Relaxed surfaces of Lu2Cu2Ga3 (Cmmm)

Miller indices refer to the conventional cell with roughly a = 4.2 Å, b = 27.9 Å, c = 4.2 Å. A slab's termination, or an adsorbate's site, needn't be the most stable one. Unless it was free, the lattice is the bulk crystal's, which may come from another functional.

A (010) slab (4 Cu, 6 Ga and 4 Lu atoms), relaxed in RPBE:
14
Lattice="4.2477 0 0 0 4.3594 0 0 0 26.8339" pbc="T T F"
Lu 0 0 7.578
Ga 2.124 2.18 7.945
Cu 0 2.18 9.449
Cu 2.124 0 9.464
Ga 0 0 11.007
Lu 2.124 2.18 11.405
Ga 2.124 0 13.417
Ga 0 2.18 13.417
Lu 2.124 2.18 15.429
Ga 0 0 15.827
Cu 2.124 0 17.37
Cu 0 2.18 17.385
Ga 2.124 2.18 18.889
Lu 0 0 19.255

A (010) slab with N added as an adsorbate (8 Cu, 12 Ga, 8 Lu and 1 N atoms), relaxed in RPBE with the first 18 atoms held:
29
Lattice="4.2477 4.3594 0 -4.2477 4.3594 0 0 0 26.8339" pbc="T T F"
Lu 0 0 6.328
Lu 0 4.359 6.328
Ga -2.124 2.18 6.695
Ga 2.124 2.18 6.695
Cu 0 2.18 8.199
Cu -2.124 4.359 8.214
Cu 2.124 4.359 8.214
Cu 0 6.539 8.199
Ga 0 0 9.757
Ga 0 4.359 9.757
Lu -2.124 2.18 10.155
Lu 2.124 2.18 10.155
Ga 0 2.18 12.167
Ga -2.124 4.359 12.167
Ga 2.124 4.359 12.167
Ga 0 6.539 12.167
Lu -2.124 2.18 14.179
Lu 2.124 2.18 14.179
Ga -0.033 0.038 14.628
Ga 0.033 4.398 14.628
Cu -2.124 4.273 15.993
Cu -0.06 2.252 16.188
Cu 2.124 4.445 16.22
Cu 0.06 6.611 16.188
Ga 2.124 2.357 17.45
Ga 2.124 6.476 17.684
Lu -3.94 4.523 18.219
Lu -0.308 4.523 18.219
N -2.124 5.374 18.896

A (010) slab with N added as an adsorbate (8 Cu, 12 Ga, 8 Lu and 1 N atoms), relaxed in RPBE with the first 18 atoms held:
29
Lattice="4.2477 4.3594 0 -4.2477 4.3594 0 0 0 26.8339" pbc="T T F"
Lu 0 0 6.328
Lu 0 4.359 6.328
Ga -2.124 2.18 6.695
Ga 2.124 2.18 6.695
Cu 0 2.18 8.199
Cu -2.124 4.359 8.214
Cu 2.124 4.359 8.214
Cu 0 6.539 8.199
Ga 0 0 9.757
Ga 0 4.359 9.757
Lu -2.124 2.18 10.155
Lu 2.124 2.18 10.155
Ga 0 2.18 12.167
Ga -2.124 4.359 12.167
Ga 2.124 4.359 12.167
Ga 0 6.539 12.167
Lu -2.124 2.18 14.179
Lu 2.124 2.18 14.179
Ga 0 0.009 14.613
Ga 0 4.351 14.613
Cu 0 2.18 16.113
Cu 0 6.539 16.078
Cu -2.124 4.359 16.18
Cu 2.124 4.359 16.18
Ga -2.11 6.539 17.646
Ga 2.11 6.539 17.646
Lu 0 0.037 18.082
Lu 0 4.322 18.082
N 0 2.18 18.389

A (010) slab (8 Cu, 12 Ga and 8 Lu atoms), relaxed in RPBE with the first 18 atoms held:
28
Lattice="4.2477 4.3594 0 -4.2477 4.3594 0 0 0 26.8339" pbc="T T F"
Lu 0 0 6.328
Lu 0 4.359 6.328
Ga -2.124 2.18 6.695
Ga 2.124 2.18 6.695
Cu 0 2.18 8.199
Cu -2.124 4.359 8.214
Cu 2.124 4.359 8.214
Cu 0 6.539 8.199
Ga 0 0 9.757
Ga 0 4.359 9.757
Lu -2.124 2.18 10.155
Lu 2.124 2.18 10.155
Ga 0 2.18 12.167
Ga -2.124 4.359 12.167
Ga 2.124 4.359 12.167
Ga 0 6.539 12.167
Lu -2.124 2.18 14.179
Lu 2.124 2.18 14.179
Ga 0 0 14.556
Ga 0 4.359 14.556
Cu 0 2.181 16.134
Cu -2.124 4.36 16.117
Cu 2.124 4.361 16.118
Cu 0 6.54 16.134
Ga -2.124 2.181 17.642
Ga 2.124 2.182 17.641
Lu -0.001 0.002 18
Lu 0.001 4.361 18
